Relaxed structures: amorphous SiO2/HfO2 with an oxide layer of 75% La and 25% Sc

Each slab has the added oxide between SiO2 below and HfO2 above. Learned potentials melted, quenched and relaxed it. DFT then relaxed only its middle, for up to 12 steps.

A slab (Hf24La6O108Sc2Si24), relaxed in r2SCAN:
164
Lattice="10.5 0 0 0 10.5 0 0 0 29" pbc="T T F"
O 2.17 0.05 5.098
O 4.675 0.869 5.123
O 9.89 1.242 5.057
O 7.197 1.579 5.3
O 4.207 8.718 5.459
O 5.341 3.475 5.578
Si 3.661 10.243 5.728
Si 0.76 0.581 5.75
Si 5.706 1.906 5.843
O 4.379 6.017 5.837
O 2.787 3.875 5.939
Si 8.631 1.666 6.05
Si 4.265 4.461 6.292
Si 4.683 7.5 6.45
O 0.191 9.733 6.457
O 8.65 3.185 6.639
O 0.354 4.46 6.608
O 1.183 1.843 6.675
O 6.298 7.531 6.711
Si 1.56 3.396 6.887
O 8.454 5.859 7.014
Si 9.352 4.511 7.243
O 8.646 0.603 7.293
O 3.704 10.429 7.353
O 5.608 1.663 7.46
Si 7.62 7.162 7.598
O 8.622 8.437 7.595
Si 9.533 9.768 7.599
O 3.813 7.754 7.805
O 4.452 4.374 7.916
Si 4.726 0.668 8.383
O 2.054 3.38 8.432
O 9.582 4.357 8.839
Si 3.243 4.346 9.033
O 5.839 10.114 8.97
O 2.621 5.842 9.085
O 7.2 6.736 9.079
O 10.086 9.913 9.112
Si 3.437 7.219 9.264
O 9.962 1.994 9.57
O 3.985 1.306 9.658
O 4.803 7.064 10.07
Si 9.633 0.55 10.158
Si 9.813 3.492 10.21
O 2.531 8.2 10.199
Si 6.369 7.085 10.419
Si 6.584 10.06 10.394
O 8.007 0.39 10.526
O 3.869 4.044 10.48
O 0.703 4.09 10.882
O 6.884 8.578 10.852
Si 4.02 0.91 11.242
O 5.527 0.239 11.476
O 0.009 0.408 11.497
O 8.824 3.378 11.478
O 2.737 10.48 11.527
O 6.596 6.122 11.618
O 6.19 3.209 11.721
Si 4.659 3.595 11.835
O 1.869 6.293 11.833
Si 2.352 7.868 11.783
Si 0.757 5.106 12.131
O 3.893 2.162 12.234
Si 1.299 10.413 12.304
O 9.884 5.927 12.399
O 1.135 8.776 12.48
O 3.558 7.76 12.825
La 7.462 1.45 12.958
La 7.719 4.925 12.986
O 4.406 4.565 13.117
O 1.367 4.572 13.533
O 1.456 0.791 13.627
Sc 3.098 6.016 13.679
O 8.999 10.466 13.835
Sc 10.157 7.033 14.098
O 6.989 3.123 14.394
O 8.007 7.376 14.371
O 6.407 10.246 14.724
Si 2.306 1.253 14.93
O 1.526 6.799 14.943
Hf 8.1 9.254 14.993
O 3.612 0.294 15.082
O 2.654 2.803 15.135
O 9.475 5.476 15.232
La 4.984 3.369 15.377
O 3.929 5.613 15.607
O 9.894 8.213 15.796
O 4.972 8.065 15.889
La 1.028 4.639 15.981
O 1.301 0.831 16.142
Hf 5.087 10.102 16.248
Si 4.961 6.573 16.399
La 1.612 8.688 16.44
O 6.425 5.734 16.489
Hf 8.467 6.744 16.608
O 5.743 1.529 16.652
O 7.711 8.701 16.996
O 3.457 9.666 17.612
O 10.014 6.007 17.686
O 9.994 2.809 17.823
Hf 0.986 1.54 17.954
O 4.624 6.501 18.014
O 2.213 3.123 18.053
O 4.891 3.575 18.137
O 0.26 10.025 18.076
O 1.903 6.983 18.2
O 5.774 10.238 18.411
Hf 6.167 1.843 18.551
Hf 6.238 5.259 18.67
O 7.609 6.666 18.675
O 7.354 3.627 18.872
O 7.867 1.141 19.307
La 7.604 9.062 19.29
Hf 0.379 6.282 19.392
O 2.305 0.798 19.455
Hf 3.992 10.051 19.488
Hf 9.086 2.839 19.593
Hf 3.426 3.448 19.57
Hf 3.433 6.841 19.643
O 2.251 5.152 19.88
Hf 0.872 9.864 19.889
O 4.754 1.551 20.035
O 2.453 8.636 20.009
O 10.398 1.31 20.15
O 10.202 8.158 20.125
O 10.037 4.633 20.172
O 4.845 5.042 20.183
O 4.992 8.301 20.163
O 3.559 3.068 21.824
O 8.81 3.061 21.82
O 3.552 6.577 21.828
O 8.804 6.571 21.821
O 3.55 10.075 21.825
O 8.8 10.072 21.818
O 0.837 3.069 22.012
O 6.087 3.07 22.012
O 0.83 6.571 22.019
O 6.079 6.572 22.022
O 0.828 10.072 22.019
O 6.078 10.07 22.02
Hf 4.965 1.321 22.307
Hf 10.216 1.321 22.304
Hf 4.97 4.819 22.308
Hf 10.221 4.817 22.303
Hf 4.963 8.323 22.313
Hf 10.215 8.322 22.305
Hf 2.303 3.069 23.406
Hf 7.554 3.066 23.403
Hf 2.301 6.571 23.41
Hf 7.554 6.569 23.405
Hf 2.299 10.072 23.409
Hf 7.551 10.07 23.405
O 1.151 1.325 23.834
O 3.594 1.322 23.781
O 6.404 1.323 23.833
O 8.844 1.316 23.778
O 1.157 4.819 23.832
O 3.597 4.82 23.777
O 6.409 4.817 23.833
O 8.848 4.816 23.771
O 1.152 8.322 23.832
O 3.592 8.326 23.785
O 6.404 8.32 23.835
O 8.844 8.321 23.776

A slab (Hf24La6O108Sc2Si24), relaxed in r2SCAN:
164
Lattice="10.5 0 0 0 10.5 0 0 0 29" pbc="T T F"
O 8.114 7.74 5.149
O 2.688 8.373 5.052
O 5.634 8.903 5.092
O 8.917 5.226 5.384
O 0.233 7.231 5.373
O 9.83 2.774 5.597
O 2.514 5.866 5.722
O 7.098 3.295 5.801
Si 9.237 6.753 5.812
Si 4.132 8.754 5.754
O 1.936 1.716 5.872
Si 1.753 7.309 5.899
Si 7.04 8.724 5.896
O 4.945 4.82 6.043
O 4.581 2.198 6.062
Si 8.638 3.799 6.098
O 7.721 10.191 6.115
Si 0.407 1.832 6.424
O 3.812 10.216 6.362
O 10.269 0.332 6.468
Si 5.612 3.394 6.466
Si 3.354 1.25 6.573
Si 3.883 5.871 6.617
O 4.424 7.41 6.642
Si 8.854 0.055 7.228
O 9.16 6.843 7.435
O 6.888 8.104 7.418
O 1.863 7.658 7.519
O 8.757 3.938 7.724
O 0.353 2.418 7.962
O 3.043 1.366 8.142
O 8.46 1.379 8.078
O 5.71 3.415 8.07
O 3.432 5.638 8.172
Si 8.254 7.881 8.289
O 9.001 9.326 8.272
Si 9.342 2.672 8.556
Si 2.546 6.866 8.797
O 1.261 6.338 9.638
Si 3.424 1.114 9.7
Si 5.511 3.146 9.681
O 7.852 7.307 9.725
O 3.552 7.575 9.833
O 4.95 1.64 9.85
O 9.472 2.953 10.135
O 3.503 10.066 10.094
O 4.52 4.173 10.447
O 6.921 3.163 10.506
O 2.33 1.863 10.56
La 2.049 4.023 10.627
Si 3.158 8.754 10.902
O 1.561 8.526 11.14
Si 0.931 7.02 11.155
Si 8.293 2.793 11.301
O 9.878 7.181 11.298
Si 8.326 7.557 11.264
O 8.156 9.118 11.55
O 8.42 1.294 11.861
O 1.563 5.907 12.073
O 7.647 6.458 12.259
O 3.897 8.678 12.332
O 8.511 3.945 12.399
Si 7.909 10.378 12.585
O 2.597 3.728 12.799
La 5.171 4.646 12.842
O 6.338 10.488 12.757
Si 8.317 5.316 13.336
O 2.647 0.919 13.45
O 4.694 2.43 13.442
Sc 4.687 0.217 13.654
Si 3.074 2.462 13.702
O 4.046 6.389 13.766
Si 3.508 7.914 13.821
O 8.753 10.049 13.915
O 1.915 7.934 14.035
O 9.637 5.714 14.092
O 7.017 5.049 14.278
La 0.685 10.029 14.369
La 1.483 5.48 14.604
O 4.277 8.965 14.785
O 2.609 2.979 15.169
O 5.33 0.731 15.483
O 0.004 1.547 15.678
O 7.761 1.785 15.89
Si 6.186 1.922 16.205
O 2.155 10.365 16.153
O 5.474 3.392 16.275
O 10.228 9.057 16.28
La 8.059 9.706 16.328
O 2.424 6.042 16.453
Hf 1.795 1.876 16.65
La 6.804 5.415 16.758
Sc 4.149 9.803 16.763
O 6.014 8.899 17.127
Hf 9.389 2.235 17.292
O 0.704 3.387 17.467
O 8.468 4.02 17.522
O 3.435 1.373 17.788
O 6.008 1.485 17.764
O 2.951 8.542 17.81
Hf 1 9.173 17.857
O 7.979 7.489 18.023
O 0.576 0.784 18.093
O 8.427 0.699 18.345
Hf 2.804 6.496 18.298
Hf 4.703 3.195 18.386
O 3.02 4.217 18.395
O 4.866 6.63 18.389
O 0.663 7.295 18.409
O 6.254 4.329 18.714
Hf 6.132 8.041 18.942
O 4.902 9.846 19.256
Hf 1.116 4.016 19.42
O 9.937 9.276 19.44
Hf 6.638 0.723 19.512
O 9.834 2.659 19.502
O 9.943 5.293 19.539
Hf 8.188 4.179 19.614
Hf 9.366 7.282 19.554
Hf 3.384 0.603 19.688
Hf 10.396 0.677 19.974
O 4.856 1.996 19.958
O 1.81 9.878 20.009
O 1.852 2.172 20.14
O 2.012 5.749 20.075
O 7.56 6.113 20.121
O 7.25 9.347 20.129
O 7.407 2.39 20.222
O 3.483 0.633 21.762
O 8.732 0.635 21.761
O 3.478 4.143 21.759
O 8.729 4.135 21.761
O 3.484 7.635 21.759
O 8.733 7.638 21.759
O 0.956 0.637 21.956
O 6.206 0.635 21.953
O 0.953 4.136 21.956
O 6.203 4.137 21.955
O 0.959 7.638 21.951
O 6.208 7.638 21.958
Hf 2.069 2.387 22.245
Hf 7.32 2.387 22.245
Hf 2.072 5.887 22.243
Hf 7.32 5.887 22.244
Hf 2.075 9.388 22.245
Hf 7.325 9.387 22.246
Hf 4.74 0.635 23.343
Hf 9.987 0.634 23.345
Hf 4.732 4.137 23.343
Hf 9.983 4.135 23.345
Hf 4.737 7.636 23.345
Hf 9.99 7.636 23.34
O 3.443 2.392 23.714
O 8.692 2.387 23.718
O 3.44 5.89 23.72
O 8.693 5.889 23.715
O 3.448 9.386 23.719
O 8.699 9.388 23.718
O 0.633 2.385 23.772
O 5.883 2.385 23.768
O 0.633 5.887 23.766
O 5.882 5.885 23.769
O 0.64 9.385 23.768
O 5.889 9.388 23.77

A slab (Hf24La6O108Sc2Si24), relaxed in r2SCAN:
164
Lattice="10.5 0 0 0 10.5 0 0 0 30" pbc="T T F"
O 8.064 9.692 5.458
O 6.904 7.275 5.699
O 8.141 2.042 5.899
O 1.685 6.778 5.969
O 9.667 7.594 5.974
O 1.143 9.414 5.963
O 4.306 6.373 6.096
Si 8.178 8.204 6.163
O 1.596 1.596 6.277
O 2.412 4.269 6.337
Si 8.206 0.493 6.453
Si 0.683 7.931 6.497
Si 2.838 5.842 6.623
O 10.346 3.455 6.652
Si 0.858 0.258 6.845
Si 5.647 7.048 6.752
Si 1.409 3.101 6.91
O 9.749 0.4 6.967
Si 8.802 3.103 6.976
O 8.108 4.556 7.151
O 6.993 0.261 7.548
O 5.395 8.51 7.481
O 7.948 8.412 7.784
O 6.148 6.028 7.9
O 0.767 7.976 8.127
O 2.857 6.079 8.217
Si 6.639 9.309 8.216
O 8.52 2.298 8.372
O 1.36 10.481 8.368
O 1.627 2.932 8.497
Si 7.375 5.182 8.468
O 4.068 1.441 8.959
Si 0.899 9.18 9.218
O 8.516 6.143 9.264
O 6.852 3.969 9.402
Si 2.781 2.357 9.544
O 5.909 9.745 9.582
Si 7.663 2.587 9.712
Si 2.271 6.718 9.679
Si 5.176 0.675 9.928
O 0.697 6.204 9.896
O 2.178 8.47 9.973
O 10.021 8.607 10.041
Si 9.736 6.906 10.127
O 6.476 1.613 10.203
O 3.464 3.557 10.404
O 2.049 1.414 10.652
O 8.811 2.676 10.814
O 3.17 6.441 10.951
O 4.397 0.373 11.309
O 9.27 6.531 11.667
Si 2.944 0.911 11.939
Si 3.489 3.777 12.039
O 6.526 7.651 12.26
Si 8.855 2.312 12.406
O 2.037 4.354 12.482
O 4.788 4.524 12.581
La 2.802 8.105 12.627
O 8.641 0.756 12.735
O 3.519 2.24 12.728
O 2.144 10.323 12.741
O 10.26 2.951 12.892
La 6.827 5.426 12.861
O 7.535 3.081 12.989
Si 9.887 6.819 13.179
O 0.409 8.057 13.167
O 4.689 9.287 13.443
Si 0.808 4.026 13.469
Si 6.037 8.439 13.555
La 6.252 1.193 13.717
O 0.105 5.467 13.741
O 8.641 7.113 14.163
O 7.032 9.446 14.398
O 5.691 7.093 14.547
La 9.487 9.753 14.471
O 1.364 3.459 14.849
O 3.062 7.112 15.245
O 8.18 1.12 15.354
O 7.682 4.464 15.548
Si 4.577 7.138 15.804
O 5.926 1.681 16.038
O 0.322 8.317 16.187
La 7.598 6.649 16.331
Si 0.972 3.327 16.433
Sc 1.403 6.763 16.364
O 10.095 2.442 16.645
Hf 7.834 2.809 16.569
O 5.011 5.762 16.552
Sc 7.017 10.367 16.613
O 5.037 8.434 16.657
O 8.476 9.015 16.737
O 0.577 4.931 16.822
O 2.263 2.62 17.084
La 4.309 1.843 17.854
O 8.092 1.025 18.023
Hf 10.005 8.686 18.101
O 6.227 3.631 18.154
O 3.263 10.111 18.237
O 8.712 3.684 18.344
O 8.938 6.807 18.253
O 0.938 7.058 18.359
O 5.941 10.344 18.377
O 0.408 10.488 18.427
O 6.326 7.046 18.507
Hf 5.054 5.322 18.563
Hf 9.957 1.776 18.753
O 3.662 6.87 18.759
Hf 4.704 8.745 18.789
O 0.613 3.447 18.879
Hf 10.148 5.223 18.873
O 3.57 4.141 19.053
O 8.547 8.992 19.625
Hf 7.278 0.216 19.918
Hf 2.073 10.434 19.873
O 3.237 1.612 19.97
Hf 7.375 3.523 19.973
Hf 7.614 7.172 19.995
Hf 2.159 3.269 20.089
Hf 2.118 7.213 20.051
O 8.635 1.833 20.294
O 8.666 5.324 20.288
O 6.094 1.853 20.402
O 6.038 5.219 20.399
O 1.069 5.37 20.421
O 0.775 8.712 20.37
O 3.345 8.825 20.371
O 6.102 8.787 20.449
O 0.78 1.606 20.462
O 1.98 0.023 22.097
O 7.229 0.029 22.104
O 1.98 3.53 22.098
O 7.236 3.526 22.106
O 1.984 7.025 22.098
O 7.235 7.02 22.102
O 4.704 0.028 22.299
O 9.95 0.026 22.289
O 4.705 3.526 22.291
O 9.956 3.53 22.302
O 4.708 7.026 22.299
O 9.957 7.029 22.294
Hf 0.566 1.776 22.578
Hf 5.82 1.778 22.589
Hf 0.571 5.28 22.583
Hf 5.822 5.275 22.585
Hf 0.57 8.779 22.579
Hf 5.818 8.777 22.586
Hf 3.229 0.026 23.684
Hf 8.483 0.025 23.686
Hf 3.232 3.525 23.682
Hf 8.484 3.527 23.692
Hf 3.232 7.025 23.685
Hf 8.485 7.026 23.687
O 1.933 1.776 24.05
O 4.374 1.78 24.11
O 7.186 1.78 24.065
O 9.628 1.772 24.106
O 1.934 5.281 24.06
O 4.377 5.272 24.105
O 7.187 5.276 24.064
O 9.63 5.281 24.11
O 1.937 8.778 24.054
O 4.378 8.775 24.11
O 7.189 8.775 24.056
O 9.631 8.778 24.107

A slab (Hf24La6O108Sc2Si24), relaxed in r2SCAN:
164
Lattice="10.5 0 0 0 10.5 0 0 0 29" pbc="T T F"
O 3.106 8.949 5.045
O 0.48 10.253 5.074
O 5.95 8.423 5.196
O 4.925 0.256 5.526
O 8.492 9.428 5.633
Si 4.584 9.181 5.723
O 8.967 1.576 5.774
Si 1.683 9.349 5.768
O 7.892 6.78 5.871
Si 9.61 0.079 5.952
Si 7.364 8.308 6.04
O 0.907 7.991 6.162
O 6.48 2.259 6.289
O 8.209 4.13 6.465
O 10.202 5.732 6.584
Si 5.309 1.259 6.73
Si 8.014 2.541 6.697
Si 8.597 5.654 6.815
O 3.987 2.076 7.098
O 2.145 10.183 7.08
Si 0.682 6.831 7.24
O 4.511 8.769 7.317
O 10.131 0.107 7.51
O 2.105 6.207 7.612
O 7.072 8.589 7.624
O 5.833 0.377 7.993
Si 1.116 0.447 8.073
O 1.533 2.036 8.058
O 8.243 2.182 8.268
Si 3.064 2.583 8.296
Si 5.747 9.278 8.262
O 3.358 4.165 8.364
O 8.265 6.064 8.365
O 0.012 7.313 8.645
Si 2.675 5.5 8.931
Si 9.135 6.974 9.394
O 1.123 10.415 9.579
O 3.468 1.89 9.769
Si 8.039 1.953 9.84
O 3.75 6.287 9.777
O 1.378 5.038 9.86
O 5.859 9.034 9.857
O 8.384 8.262 9.998
O 7.719 0.397 10.178
O 6.887 2.966 10.358
Si 7.334 9.379 10.526
O 9.434 2.299 10.573
O 9.719 6.252 10.758
O 2.171 8.27 10.788
O 6.742 5.748 10.876
Si 1.334 9.569 10.959
Si 2.779 1.647 11.202
Si 0.629 5.496 11.2
O 1.415 2.459 11.331
Si 6.591 4.228 11.351
O 2.409 0.146 11.726
Si 10.383 2.662 11.806
O 5.032 4.104 11.849
La 3.812 7.14 11.809
O 0.031 9.506 11.883
O 10.43 4.272 12.074
O 7.259 9.13 12.108
O 1.545 6.155 12.328
O 3.761 1.961 12.493
La 8.025 6.557 12.606
O 7.551 4.109 12.669
O 4.584 9.344 12.883
Si 4.404 3.356 13.122
O 9.972 1.999 13.213
Sc 3.281 0.045 13.716
O 5.834 7.179 13.847
O 3.366 4.277 13.858
Hf 6.33 9.3 13.87
La 9.932 10.044 14.014
O 5.544 2.858 14.178
O 9.256 5.602 14.348
La 1.248 4.896 14.408
O 8.16 8.144 14.441
O 1.993 9.128 14.383
O 7.708 0.194 14.544
La 8.404 3.217 14.646
O 5.034 0.395 14.941
O 2.166 1.407 14.969
O 3.29 6.894 15.152
O 0.735 6.966 15.38
Si 5.46 1.88 15.498
Si 2.058 7.921 15.484
Hf 5.275 6.738 15.729
Hf 9.15 7.003 15.789
O 10.354 3.757 15.987
O 6.854 2.181 16.235
O 9.849 8.994 16.167
O 7.265 6.07 16.27
Si 2.628 1.786 16.429
O 4.187 2.366 16.439
O 5.302 8.486 16.576
O 2.206 8.546 16.982
La 7.493 10.176 17.009
O 5.076 5.249 17.092
O 2.034 2.982 17.359
O 2.45 0.545 17.521
O 9.446 0.76 17.621
O 9.472 5.97 17.606
O 5.398 0.312 17.842
O 2.024 5.444 17.757
Hf 0.224 4.28 17.889
Hf 3.886 9.425 17.922
Hf 7.139 4.782 17.972
Sc 0.057 9.496 17.963
Hf 3.743 4.245 18.192
O 8.68 3.47 18.29
O 8.624 8.605 18.446
O 5.844 3.423 18.674
O 0.542 8.033 19.244
O 3.653 8.04 19.195
Hf 9.194 1.747 19.302
Hf 2.15 6.775 19.338
Hf 2.007 1.552 19.369
Hf 5.426 1.587 19.369
O 0.456 2.851 19.353
Hf 9.252 6.976 19.385
O 3.631 2.7 19.48
O 7.357 0.842 19.631
O 7.509 5.752 19.607
O 3.74 0.203 19.769
O 0.347 0.299 19.753
O 3.643 5.372 19.789
O 0.297 5.528 19.8
O 2.072 1.478 21.441
O 5.573 1.478 21.445
O 9.073 1.479 21.444
O 5.573 6.726 21.447
O 9.076 6.73 21.447
O 2.074 6.73 21.45
O 2.076 4.203 21.64
O 5.575 4.199 21.641
O 9.076 4.203 21.644
O 5.576 9.449 21.639
O 2.076 9.451 21.642
O 9.074 9.451 21.641
Hf 0.324 0.066 21.925
Hf 3.827 0.064 21.924
Hf 7.326 0.066 21.928
Hf 0.326 5.318 21.932
Hf 3.826 5.316 21.93
Hf 7.326 5.315 21.929
Hf 2.075 2.728 23.027
Hf 5.574 2.727 23.03
Hf 9.075 2.728 23.03
Hf 2.074 7.98 23.035
Hf 5.575 7.978 23.031
Hf 9.074 7.979 23.032
O 0.325 1.433 23.397
O 3.825 1.432 23.395
O 7.326 1.432 23.402
O 0.324 6.684 23.406
O 3.826 6.683 23.403
O 7.325 6.683 23.401
O 0.328 3.873 23.454
O 3.825 3.874 23.455
O 7.324 3.873 23.456
O 0.324 9.126 23.454
O 3.826 9.125 23.455
O 7.323 9.124 23.455

A slab (Hf24La6O108Sc2Si24), relaxed in r2SCAN:
164
Lattice="10.5 0 0 0 10.5 0 0 0 29" pbc="T T F"
O 5.563 3.87 5.123
O 8.309 4.967 5.137
O 2.836 3.386 5.357
O 0.028 6.51 5.396
O 0.514 9.245 5.512
O 0.252 3.848 5.62
O 1.137 1.319 5.814
Si 7.028 4.199 5.824
Si 9.777 5.136 5.859
O 6.629 0.207 6.017
O 9.182 0.542 6.036
O 7.637 2.713 6.033
Si 4.324 3.213 5.999
O 4.456 1.588 6.127
Si 1.472 2.885 6.093
Si 0.607 7.782 6.226
O 4.326 9.26 6.176
Si 0.201 0.11 6.347
Si 7.81 1.194 6.532
O 2.194 7.564 6.545
Si 5.103 0.162 6.569
O 6.644 5.121 7.119
Si 3.623 8.075 7.115
O 4.559 6.758 7.329
O 4.365 4.037 7.421
O 9.522 5.233 7.446
O 10.154 7.907 7.55
O 1.792 2.909 7.685
Si 5.218 5.362 7.888
O 0.399 10.289 7.969
O 7.838 1.337 8.134
O 5.194 0.178 8.177
O 3.38 8.829 8.541
Si 10.381 8.952 8.782
Si 6.467 0.836 9.004
Si 9.724 5.157 9.045
Si 1.79 3.62 9.169
O 0.826 4.914 9.205
O 5.422 5.459 9.476
O 5.727 2.2 9.572
O 1.138 8.384 9.64
O 9.038 3.914 9.84
O 3.156 4.246 9.835
O 9.13 6.455 9.78
O 9.214 8.972 9.896
Si 2.566 9.064 9.889
O 1.359 2.498 10.232
O 2.33 0.109 10.278
O 6.811 10.457 10.275
Si 4.42 4.86 10.58
Si 9.087 7.638 10.892
Si 5.972 2.341 11.15
O 3.403 8.348 11.06
Si 1.601 1.224 11.184
O 7.535 2.511 11.416
Si 8.576 3.752 11.394
O 5.166 3.747 11.511
O 0.147 0.84 11.839
O 4.227 5.945 11.763
O 10.376 7.379 11.842
O 7.792 7.844 11.845
O 7.908 5.042 12.026
O 5.385 1.365 12.285
Si 3.645 7.397 12.323
O 9.726 3.188 12.406
La 6.781 9.913 12.449
O 2.481 1.507 12.514
Si 9.848 1.683 12.992
O 2.271 6.902 13.034
O 1.334 9.247 13.025
Si 0.845 7.729 13.082
O 4.868 7.968 13.205
La 6.562 6.146 13.35
O 8.587 0.804 13.474
La 4.073 2.873 13.63
Sc 1.787 0.254 14.119
O 0.298 1.853 14.379
O 0.036 7.284 14.42
O 2.386 4.174 14.782
O 5.758 4.232 14.811
O 6.571 9.724 14.978
O 3.215 1.356 15.139
O 9.455 4.401 15.161
O 7.607 6.272 15.459
Hf 0.756 3.554 15.607
O 3.063 9.189 15.551
O 0.555 9.869 15.633
La 8.686 0.162 15.88
Hf 9.591 6.376 15.864
Sc 7.597 3.997 16.092
Hf 5.092 9.103 16.069
O 5.197 7.107 16.179
La 3.993 5.152 16.396
Si 1.747 9.245 16.518
O 8.2 2.278 16.726
O 0.675 5.402 16.765
Hf 3.371 1.51 17.115
O 8.86 7.882 17.137
O 1.659 2.843 17.286
O 4.801 0.146 17.386
O 4.591 3.046 17.381
Hf 6.924 6.839 17.418
O 1.59 7.879 17.358
O 8.577 5.227 17.589
O 2.029 10.398 17.637
O 6.006 5.057 17.845
O 6.176 8.729 17.858
O 9.097 10.395 18.12
Hf 1.22 6.285 18.443
O 2.752 5.139 18.455
Hf 8.994 8.657 19.126
O 3.183 1.619 19.185
O 6.265 1.594 19.221
Hf 5.561 3.476 19.166
Hf 5.569 10.2 19.313
Hf 2.02 3.309 19.359
O 7.632 7.003 19.375
O 10.185 6.982 19.48
La 8.778 1.595 19.561
Hf 8.838 5.422 19.587
Hf 1.876 0.097 19.667
O 0.674 1.753 19.731
O 0.274 4.448 19.735
O 7.45 3.944 20.019
O 0.242 9.447 20.044
O 3.756 9.582 20.011
O 3.89 3.832 20.149
O 7.4 9.631 20.068
O 2.043 0.265 21.71
O 5.548 0.263 21.709
O 9.046 0.267 21.71
O 2.052 5.515 21.723
O 5.551 5.514 21.723
O 9.053 5.52 21.729
O 2.047 2.989 21.914
O 5.55 2.988 21.912
O 9.049 2.992 21.918
O 2.051 8.236 21.907
O 5.55 8.233 21.907
O 9.05 8.238 21.915
Hf 0.3 4.106 22.211
Hf 3.799 4.104 22.203
Hf 7.299 4.106 22.208
Hf 0.301 9.354 22.191
Hf 3.8 9.352 22.189
Hf 7.299 9.351 22.193
Hf 2.046 1.513 23.298
Hf 5.548 1.513 23.296
Hf 9.046 1.514 23.299
Hf 2.053 6.769 23.305
Hf 5.55 6.767 23.306
Hf 9.053 6.771 23.311
O 0.295 0.219 23.666
O 3.798 0.22 23.661
O 7.296 0.219 23.666
O 0.297 2.66 23.732
O 3.797 2.661 23.727
O 7.296 2.661 23.731
O 0.308 5.473 23.686
O 3.803 5.472 23.678
O 7.3 5.472 23.683
O 0.304 7.917 23.725
O 3.801 7.917 23.726
O 7.299 7.915 23.727

A slab (Hf24La6O108Sc2Si24), relaxed in r2SCAN:
164
Lattice="10.5 0 0 0 10.5 0 0 0 29" pbc="T T F"
O 8.124 0.929 5.087
O 7.974 6.078 5.231
O 9.106 3.44 5.287
O 7.489 8.835 5.304
O 5.513 0.102 5.4
O 0.269 1.223 5.359
Si 9.298 1.867 5.725
Si 7.098 10.354 5.748
O 2.879 0.58 5.899
O 4.642 2.486 5.991
Si 8.251 4.642 6.009
O 5.643 7.14 6.024
Si 7.268 7.373 5.984
O 6.774 4.021 6.209
O 4.247 4.987 6.246
O 1.047 9.253 6.163
Si 1.318 0.357 6.279
Si 4.408 0.924 6.283
O 2.831 7.26 6.343
Si 5.257 3.793 6.678
Si 4.265 6.544 6.666
Si 1.547 7.996 7.069
O 9.171 1.807 7.345
O 7.22 0.104 7.36
O 9.016 5.047 7.398
O 0.276 7.023 7.352
O 8.074 7.434 7.418
O 1.049 0.831 7.816
O 4.71 0.629 7.873
Si 9.333 6.546 7.972
O 5.75 8.758 8.177
O 5.366 3.629 8.29
O 4.401 6.579 8.288
Si 6.03 10.327 8.414
Si 10.263 1.562 8.497
O 2.059 8.61 8.477
O 2.837 3.448 8.85
O 0.227 2.945 9.175
Si 5.093 7.725 9.213
Si 4.263 3.89 9.391
O 9.596 0.529 9.57
O 9.284 6.613 9.593
O 6.438 0.144 9.903
Si 1.633 3.118 9.978
O 4.088 8.663 10.042
Si 2.49 8.468 10.061
O 6.046 7.04 10.287
O 2.092 1.602 10.385
O 4.609 4.356 10.801
O 2.066 7.15 10.815
O 9.814 8.765 11.011
Si 9.579 10.391 11.044
Si 9.315 7.174 11.122
O 1.624 4.137 11.153
O 2.056 9.634 11.184
Si 6.588 10.494 11.497
Si 1.788 0.69 11.661
O 8.188 0.096 11.835
Si 6.263 7.399 11.878
O 0.19 0.611 11.962
O 7.893 7.104 11.954
O 5.841 1.247 12.121
O 6.155 9.045 12.072
O 10.293 6.483 12.17
La 3.117 5.252 12.499
Sc 1.147 8.001 12.616
O 2.616 1.185 12.921
O 5.378 6.63 12.925
O 6.896 3.365 13.437
Si 6.206 1.955 13.569
O 2.482 7.171 13.688
La 8.709 4.902 13.828
Si 3.06 2.086 14.235
O 10.382 3.425 14.162
O 2.832 3.668 14.213
O 0.267 8.879 14.161
O 4.714 1.953 14.318
O 6.919 0.804 14.478
La 8.455 9.464 14.516
O 9.717 0.959 14.931
O 9.275 6.686 15.085
Si 9.838 2.532 15.379
O 2.484 1.313 15.524
La 3.842 7.323 15.668
O 8.601 3.456 15.947
Hf 0.42 7.457 15.876
Sc 0.78 0.164 16.038
O 1.881 6.1 16.164
O 1.982 8.927 16.293
O 5.443 8.976 16.258
La 5.379 0.791 16.389
O 9.537 9.149 16.406
O 0.215 2.325 16.769
La 2.137 3.85 17.173
O 4.185 2.399 17.748
O 7.048 2.362 17.898
O 4.16 5.091 17.853
Hf 8.895 3.708 18.008
O 0.068 4.843 17.956
O 0.308 7.646 17.975
O 3.823 7.721 18.038
O 7.259 10.242 18
O 7.263 4.939 18.063
O 7.382 7.726 18.075
O 0.519 10.338 18.078
O 3.877 10.258 18.142
Hf 5.631 8.811 18.411
Hf 2.142 8.918 18.424
Hf 9.033 8.885 18.386
Hf 5.591 3.703 18.485
O 1.991 2.205 19.266
O 9.191 2.183 19.333
Hf 7.296 1.067 19.537
Hf 3.76 1.195 19.548
Hf 0.341 6.141 19.535
Hf 0.393 1.109 19.624
Hf 3.777 6.238 19.551
Hf 7.393 6.305 19.596
O 2.043 7.45 19.789
O 5.578 7.367 19.817
O 9.148 7.413 19.823
O 5.537 2.219 19.93
O 2.109 4.961 19.932
O 9.028 4.876 19.998
O 5.662 10.16 20.011
O 9.064 10.205 19.982
O 5.549 4.907 20.086
O 2.11 10.229 20.061
O 0.333 0.816 21.681
O 3.833 0.823 21.678
O 7.333 0.824 21.68
O 0.337 6.066 21.685
O 3.834 6.075 21.682
O 7.333 6.076 21.685
O 0.335 3.54 21.875
O 3.834 3.548 21.878
O 7.337 3.55 21.873
O 0.334 8.79 21.866
O 3.835 8.797 21.88
O 7.333 8.797 21.878
Hf 2.084 4.662 22.168
Hf 5.585 4.666 22.163
Hf 9.088 4.664 22.166
Hf 2.083 9.91 22.159
Hf 5.583 9.914 22.165
Hf 9.085 9.913 22.16
Hf 0.333 2.073 23.266
Hf 3.833 2.075 23.264
Hf 7.334 2.079 23.262
Hf 0.334 7.328 23.264
Hf 3.833 7.326 23.269
Hf 7.333 7.329 23.269
O 2.083 0.781 23.631
O 5.581 0.785 23.634
O 9.083 0.783 23.633
O 2.087 6.033 23.639
O 5.582 6.035 23.637
O 9.084 6.035 23.638
O 2.082 3.222 23.696
O 5.586 3.226 23.688
O 9.084 3.225 23.693
O 2.079 8.475 23.69
O 5.584 8.477 23.697
O 9.088 8.477 23.689
